Relaxed structures: Im-3m Na(100) on P6/mmm YB2(11-20)

6 cells of Na(100) on 5 of YB2(11-20), with [02-1] along [1-10-2]; the film is strained by +3.2% and +1.7% in the plane and −2.8% along its normal. The learned potential PET-MAD placed the film on the substrate, for up to three pairs of terminations. DFT then relaxed up to 6 Å on each side of the interface, with the rest of the substrate held and the rest of the film rigid, and the same atoms of each slab alone.

The interface (B70Na36Y35), relaxed in r2SCAN+rVV10:
141
Lattice="-7.72 5.7085 0 -3.86 -11.4169 0 0 0 35.84" pbc="T T F"
Y -11.575 -5.708 6.854
Y -7.715 -5.708 6.854
Y -3.855 -5.708 6.854
Y -7.715 0 6.854
Y -3.855 0 6.854
B -5.79 -9.396 7.288
B -5.789 -7.725 7.288
B -9.65 -3.688 7.288
B -5.79 -3.688 7.288
B -1.93 -3.688 7.288
B -9.649 -2.017 7.288
B -5.789 -2.017 7.288
B -1.929 -2.017 7.288
B -5.79 2.02 7.288
B -5.789 3.691 7.288
B -9.652 -6.623 8.649
B -5.792 -6.623 8.649
B -9.65 -4.796 8.645
B -5.79 -4.796 8.645
B -1.93 -4.796 8.645
B -9.652 -0.915 8.649
B -5.792 -0.915 8.649
B -1.932 -0.915 8.649
B -5.79 0.913 8.645
B -1.93 0.913 8.645
Y -3.859 -8.562 8.729
Y -7.72 -2.853 8.729
Y -3.859 -2.853 8.729
Y -7.72 2.855 8.729
Y -3.86 2.855 8.729
Y -3.859 -11.416 10.308
Y -7.719 -5.707 10.308
Y -3.859 -5.707 10.308
Y -7.719 0.001 10.308
Y -3.859 0.001 10.308
B -5.79 -9.509 10.377
B -5.791 -7.616 10.376
B -9.65 -3.8 10.377
B -5.79 -3.8 10.377
B -1.93 -3.8 10.377
B -9.651 -1.908 10.376
B -5.791 -1.908 10.376
B -1.931 -1.908 10.376
B -5.79 1.908 10.377
B -5.791 3.801 10.376
Y -3.86 -8.563 11.991
B -9.65 -6.66 11.991
B -5.79 -6.66 11.991
B -9.65 -4.757 11.991
B -5.79 -4.757 11.991
B -1.93 -4.757 11.991
Y -7.72 -2.854 11.991
Y -3.86 -2.854 11.991
B -9.65 -0.951 11.991
B -5.79 -0.951 11.991
B -1.93 -0.951 11.991
B -5.79 0.951 11.991
B -1.93 0.951 11.991
Y -7.72 2.854 11.991
Y -3.86 2.854 11.991
B -5.793 -9.509 13.605
B -5.793 -7.614 13.603
B -9.654 -3.799 13.604
B -5.79 -3.792 13.611
B -1.928 -3.798 13.608
B -9.653 -1.909 13.606
B -5.789 -1.913 13.607
B -1.929 -1.913 13.61
B -5.789 1.908 13.607
B -5.789 3.799 13.607
Y -7.719 -5.705 13.667
Y -3.861 -5.705 13.671
Y -7.721 -0.001 13.67
Y -3.858 -0.003 13.668
Y -0.004 -0.002 13.665
Y -3.883 -8.556 15.228
Y -7.738 -2.852 15.246
Y -7.707 2.848 15.238
Y -3.86 2.855 15.235
B -9.649 -6.637 15.306
B -5.796 -6.63 15.319
B -9.659 -4.779 15.296
B -5.794 -4.774 15.317
B -1.927 -4.78 15.32
Y -3.841 -2.857 15.254
B -9.655 -0.927 15.316
B -5.788 -0.929 15.301
B -1.926 -0.935 15.317
B -5.786 0.925 15.315
B -1.934 0.928 15.314
B -5.806 -9.395 16.71
B -5.808 -7.723 16.707
B -9.693 -3.687 16.675
B -5.796 -3.673 16.698
B -1.896 -3.693 16.718
B -9.688 -2.027 16.701
B -5.791 -2.02 16.665
B -1.895 -2.025 16.725
B -5.775 2.021 16.71
B -5.777 3.683 16.707
Y -11.57 -5.705 17.045
Y -7.728 -5.674 17.06
Y -3.855 -5.671 17.085
Y -7.725 -0.038 17.081
Y -3.869 -0.036 17.06
Na -4.174 -8.524 18.693
Na -7.436 2.84 18.745
Na -7.645 -8.507 18.757
Na -8.864 -3.06 19.058
Na -2.783 -2.973 19.163
Na -5.847 -2.58 19.197
Na -1.958 0.101 20.109
Na -5.933 -5.674 20.38
Na -9.914 -6.053 20.538
Na -9.293 -0.21 20.539
Na -5.552 0.625 20.537
Na -4.135 -8.588 21.895
Na -8.602 -3.516 22.694
Na -7.81 2.448 22.693
Na -7.639 -7.833 22.797
Na -5.334 -1.896 22.841
Na -3.733 -5.241 23.123
Na -1.904 0.038 23.336
Na -4.641 -8.392 25.23
Na -10.431 -6.489 25.23
Na -6.571 -4.586 25.23
Na -2.711 -2.683 25.23
Na -8.501 -0.781 25.23
Na -4.641 1.122 25.23
Na -7.548 -7.455 27.253
Na -3.688 -5.552 27.253
Na -9.478 -3.65 27.253
Na -5.618 -1.747 27.253
Na -1.758 0.156 27.253
Na -7.548 2.059 27.253
Na -4.653 -8.403 29.285
Na -10.443 -6.5 29.285
Na -6.583 -4.597 29.285
Na -2.723 -2.694 29.285
Na -8.513 -0.791 29.285
Na -4.653 1.111 29.285

The strained slab of Im-3m Na(100) alone (Na36), relaxed in r2SCAN+rVV10:
36
Lattice="-7.72 5.7085 0 -3.86 -11.4169 0 0 0 24" pbc="T T F"
Na -7.595 -7.433 6.938
Na -3.737 -5.526 6.938
Na -9.514 -3.644 6.943
Na -5.662 -1.734 6.937
Na -1.811 0.174 6.934
Na -7.595 2.087 6.937
Na -4.698 -8.389 8.988
Na -10.493 -6.473 9.005
Na -6.625 -4.581 9.009
Na -2.766 -2.672 9.002
Na -8.55 -0.777 8.986
Na -4.699 1.129 8.989
Na -7.592 -7.439 10.983
Na -3.721 -5.543 10.981
Na -9.524 -3.62 10.984
Na -5.66 -1.724 10.985
Na -1.807 0.182 10.989
Na -7.588 2.076 10.98
Na -4.69 -8.384 13.011
Na -10.48 -6.481 13.011
Na -6.62 -4.579 13.011
Na -2.76 -2.676 13.011
Na -8.55 -0.773 13.011
Na -4.69 1.13 13.011
Na -7.597 -7.448 15.035
Na -3.737 -5.545 15.035
Na -9.527 -3.642 15.035
Na -5.667 -1.739 15.035
Na -1.807 0.164 15.035
Na -7.597 2.066 15.035
Na -4.701 -8.395 17.066
Na -10.491 -6.492 17.066
Na -6.631 -4.589 17.066
Na -2.771 -2.687 17.066
Na -8.561 -0.784 17.066
Na -4.701 1.119 17.066
